Relaxed structures from a DFT study of the aqueous equilibrium [Zr(OH)4(H2O)2] + HSO3⁻ + H⁺ ⇌ [Zr(SO3)(OH)2(H2O)4]; ligand, in any protonation state: sulfite

They can include metastable forms and fragments. Learned potentials proposed many of the starting structures.

A dissolved species (8 H, 8 O, 1 S and 1 Zr atoms, singlet), relaxed in B3LYP-D4 in a continuum of water:
18
pbc="F F F"
Zr -0.433 -0.155 -0.163
O -1.545 -1.213 1.391
S -0.408 -2.141 1.994
O 0.677 -1.693 0.92
O -0.772 -3.549 1.696
O 1.785 -0.148 -0.932
O -0.119 1.677 -1.566
O -0.895 -1.301 -1.721
O 0.535 1.212 1.438
O -2.104 0.98 -0.039
H 2.321 0.66 -0.87
H 2.295 -0.836 -0.472
H -0.744 2.406 -1.422
H 0.718 2.074 -1.853
H -0.366 -2.022 -2.091
H 0.329 2.161 1.427
H 1.484 1.138 1.628
H -2.758 0.748 0.636

A dissolved species (6 H, 7 O, 1 S and 1 Zr atoms, singlet), relaxed in B3LYP-D4 in a continuum of water:
15
pbc="F F F"
Zr 0.309 0.468 -0.104
O -0.122 -0.681 1.737
S 1.36 -1.092 2.156
O 2.035 -0.261 0.95
O 1.686 -0.383 3.414
O -0.183 -1.754 -0.965
O 0.176 2.331 0.483
O -1.943 0.539 -0.48
O 1.24 0.675 -1.825
H -0.347 -1.833 -1.918
H -0.892 -2.252 -0.527
H -0.249 2.858 1.175
H -2.399 -0.128 -1.021
H -2.401 1.385 -0.616
H 1.729 0.127 -2.457

A dissolved species (10 H, 9 O, 1 S and 1 Zr atoms, singlet), relaxed in B3LYP-D4 in a continuum of water:
21
pbc="F F F"
Zr -0.17 0.085 -0.236
O 0.862 1.089 1.425
S -0.036 0.644 2.659
O -1.125 -0.093 1.783
O -0.662 1.874 3.216
O 0.627 -1.969 0.603
O 2.19 -0.15 -0.572
O 0.075 -0.719 -2.101
O -1.941 -1.455 -0.355
O -1.713 1.337 -0.646
O 0.684 2.037 -1.264
H 0.235 -2.326 1.416
H 1.59 -2.015 0.711
H 2.487 -0.096 -1.495
H 2.736 0.479 -0.072
H -0.694 -1.072 -2.571
H -1.701 -2.345 -0.661
H -2.356 -1.577 0.515
H -2.584 1.124 -0.282
H 0.009 2.734 -1.208
H 1.487 2.411 -0.866

A dissolved species (8 H, 8 O, 1 S and 1 Zr atoms, singlet), relaxed in B3LYP-D4 in a continuum of water:
18
pbc="F F F"
Zr 0.653 -0.738 0.52
O -1.393 -0.304 -0.228
S -2.112 -0.105 -1.56
O -1.522 -1.004 -2.57
O -1.424 1.383 -2.056
O -0.121 0.827 2.057
O 0.991 -1.66 -1.215
O 0.995 1.28 -0.653
O 2.486 -0.458 1.229
O 0.064 -2.238 1.695
H -1.944 2.116 -1.673
H -1.071 1.03 2.048
H 0.115 0.683 2.988
H 0.304 -1.68 -1.905
H 1.159 2.064 -0.104
H 0.237 1.512 -1.235
H 3.147 0.243 1.151
H -0.564 -2.95 1.511

A dissolved species with 12 outer waters (32 H, 20 O, 1 S and 1 Zr atoms, singlet), relaxed in B3LYP-D4 in a continuum of water:
54
pbc="F F F"
Zr -1.061 -0.708 -0.906
O -2.241 -1.493 0.812
S -1.128 -2.07 1.766
O 0.061 -1.709 0.774
O -1.259 -3.554 1.758
O 1.149 -0.76 -1.55
O -0.691 0.792 -2.585
O -1.21 -2.336 -2.001
O -0.499 1.086 0.381
O -2.916 0.082 -1.288
H 1.663 0.072 -1.631
H 1.713 -1.485 -1.189
H -1.379 1.488 -2.716
H 0.191 1.239 -2.598
H -0.537 -3.019 -2.223
H -0.183 1.974 0.024
H -0.037 0.972 1.225
H -3.645 -0.099 -0.666
O 2.278 -0.256 1.59
H 1.489 -0.788 1.325
H 2.477 0.278 0.805
O 4.134 -2.332 1.36
H 4.956 -1.994 0.972
H 3.581 -1.532 1.524
O 1.233 4.11 2.093
H 2.113 4.507 2.171
H 1.3 3.235 2.554
O -2.88 2.397 -2.498
H -3.087 1.549 -1.998
H -3.492 2.434 -3.248
O -1.778 4.641 -1.383
H -2.362 4.998 -0.697
H -2.26 3.861 -1.753
O 1.78 1.827 -2.117
H 1.439 2.526 -1.506
H 2.371 2.263 -2.749
O 0.771 -4.236 -2.503
H 1.215 -4.076 -3.349
H 1.396 -3.902 -1.821
O 2.136 -3.045 -0.419
H 1.386 -2.821 0.174
H 2.942 -2.922 0.135
O 0.436 3.403 -0.402
H 0.739 3.766 0.469
H -0.335 3.944 -0.712
O -0.872 -4.942 4.134
H 0.01 -5.338 4.073
H -0.98 -4.446 3.291
O 1.365 1.673 3.352
H 0.493 1.373 3.651
H 1.697 0.953 2.763
O -4.816 -0.653 0.836
H -4.938 0.093 1.443
H -3.93 -1.019 1.059

A dissolved species with 12 outer waters (32 H, 20 O, 1 S and 1 Zr atoms, singlet), relaxed in B3LYP-D4 in a continuum of water:
54
pbc="F F F"
Zr -0.672 0.81 -0.392
O -2.392 -0.078 0.707
S -1.648 -0.928 1.81
O -0.21 -0.663 1.19
O -1.964 -2.363 1.572
O 1.633 0.632 -0.401
O 0.257 2.338 -1.867
O -0.714 -0.494 -1.881
O -0.158 2.293 1.246
O -2.195 2.074 -0.908
H 2.061 0.966 0.423
H 2.04 -0.255 -0.599
H -0.151 3.234 -1.926
H 1.215 2.448 -1.764
H -0.923 -0.478 -2.846
H -0.336 3.272 1.154
H 0.726 2.186 1.674
H -3.054 1.999 -0.45
O 0.01 -4.09 0.565
H 0.861 -3.799 0.97
H -0.669 -3.485 0.935
O -4.603 1.493 0.665
H -3.901 0.833 0.869
H -4.632 2.074 1.44
O 2.345 1.588 2.059
H 2.309 0.733 2.561
H 3.125 2.072 2.368
O 2.718 -1.777 -0.933
H 3.468 -1.791 -1.546
H 1.972 -2.253 -1.39
O 0.468 -2.907 -1.867
H 0.235 -3.401 -1.041
H -0.01 -2.037 -1.8
O -1.416 4.456 -1.621
H -1.932 4.918 -2.298
H -1.913 3.613 -1.388
O -1.247 -0.763 -4.551
H -0.954 -1.707 -4.6
H -0.629 -0.277 -5.118
O -0.478 -3.407 -4.381
H 0.258 -3.673 -4.953
H -0.093 -3.351 -3.47
O -0.686 4.895 0.965
H -0.947 4.93 0.013
H 0.113 5.44 1.032
O 0.626 -1.237 5.422
H 0.38 -2.164 5.573
H -0.22 -0.761 5.424
O 2.506 -3.198 1.479
H 2.719 -2.733 0.64
H 2.339 -2.464 2.112
O 1.845 -0.903 2.953
H 1.435 -1.028 3.84
H 1.082 -0.831 2.328

A dissolved species with 12 outer waters (34 H, 21 O, 1 S and 1 Zr atoms, singlet), relaxed in B3LYP-D4 in a continuum of water:
57
pbc="F F F"
Zr 0.494 0.449 -0.493
O 1.771 1.215 1.188
S 1.015 0.763 2.49
O -0.143 0.009 1.743
O 0.427 2.023 3.065
O 1.62 -1.506 -0.043
O 2.722 0.439 -1.377
O 0.383 0.132 -2.525
O -0.994 -1.221 -0.53
O -1.253 1.492 -0.441
O 0.99 2.644 -1.075
H 1.195 -2.393 0.109
H 2.411 -1.639 -0.586
H 2.774 0.855 -2.251
H 3.43 0.851 -0.827
H -0.54 0.138 -2.84
H -0.946 -2.006 -1.128
H -1.859 -1.256 -0.067
H -1.906 1.301 0.257
H 0.655 3.223 -0.343
H 1.922 2.939 -1.227
O -0.857 -3.466 -2.028
H -0.113 -3.148 -2.6
H -0.428 -3.865 -1.243
O -2.161 2.772 3.77
H -1.234 2.494 3.591
H -2.318 2.535 4.697
O -3.37 -1.682 0.818
H -3.442 -0.793 1.23
H -2.778 -2.168 1.432
O -1.123 -2.522 2.31
H -0.724 -1.623 2.21
H -1.074 -2.731 3.255
O 1.127 -2.263 -3.49
H 2.013 -2.475 -3.16
H 0.925 -1.353 -3.128
O -2.607 0.467 -2.71
H -2.227 0.843 -1.883
H -2.913 -0.432 -2.463
O 0.385 -3.853 0.465
H -0.181 -3.505 1.2
H 0.926 -4.557 0.853
O 0.122 4.05 1.12
H 0.231 3.365 1.82
H 0.722 4.766 1.378
O -2.771 0.773 1.924
H -1.84 0.461 1.994
H -2.811 1.503 2.579
O 3.515 3.679 -1.339
H 3.94 3.52 -2.196
H 3.981 3.085 -0.711
O 4.277 1.74 0.465
H 5.017 1.375 0.972
H 3.454 1.578 0.99
O -3.529 -2.214 -2.029
H -3.599 -2.08 -1.063
H -2.704 -2.726 -2.131

A dissolved species with 12 outer waters (34 H, 21 O, 1 S and 1 Zr atoms, singlet), relaxed in B3LYP-D4 in a continuum of water:
57
pbc="F F F"
Zr 0.08 -0.093 -0.664
O 1.199 0.649 1.143
S 0.402 -0.032 2.326
O -0.596 -0.813 1.421
O -0.386 1.072 2.986
O 1.098 -2.115 -0.504
O 2.341 0.079 -1.271
O -0.048 -0.282 -2.721
O -1.619 -1.635 -0.991
O -1.585 1.075 -0.415
O 0.554 2.113 -1.313
H 0.581 -2.902 -0.214
H 2.009 -2.177 -0.101
H 2.514 -0.193 -2.206
H 2.779 0.953 -1.15
H -0.776 -0.851 -3.008
H -1.392 -2.573 -0.806
H -2.431 -1.457 -0.437
H -2.161 0.936 0.358
H -0.089 2.684 -0.864
H 1.458 2.491 -1.16
O 0.936 3.523 2.581
H 0.445 2.686 2.741
H 0.856 4.022 3.407
O 2.293 -0.634 -3.9
H 2.457 -1.578 -4.043
H 1.339 -0.572 -3.606
O -0.731 -4.028 0.062
H -0.835 -4.965 -0.159
H -1.271 -3.85 0.875
O -3.038 0.909 2.111
H -2.137 1.028 2.493
H -3.507 1.743 2.265
O -5.361 -0.1 -1.503
H -5.653 -0.738 -2.171
H -4.626 0.41 -1.933
O 3.55 3.18 1.707
H 3.803 2.252 1.881
H 2.635 3.268 2.068
O 3.124 2.691 -0.9
H 3.327 2.962 0.038
H 3.66 3.248 -1.483
O -3.255 1.342 -2.477
H -2.6 1.249 -1.726
H -2.826 0.915 -3.233
O 3.845 0.262 1.687
H 2.89 0.42 1.481
H 3.876 0.065 2.637
O -3.842 -1.241 0.483
H -3.642 -0.494 1.087
H -4.462 -0.871 -0.192
O -2.137 -2.952 2.12
H -1.555 -2.165 1.982
H -2.958 -2.685 1.668
O 3.524 -2.313 0.62
H 4.197 -2.496 -0.052
H 3.751 -1.421 0.973
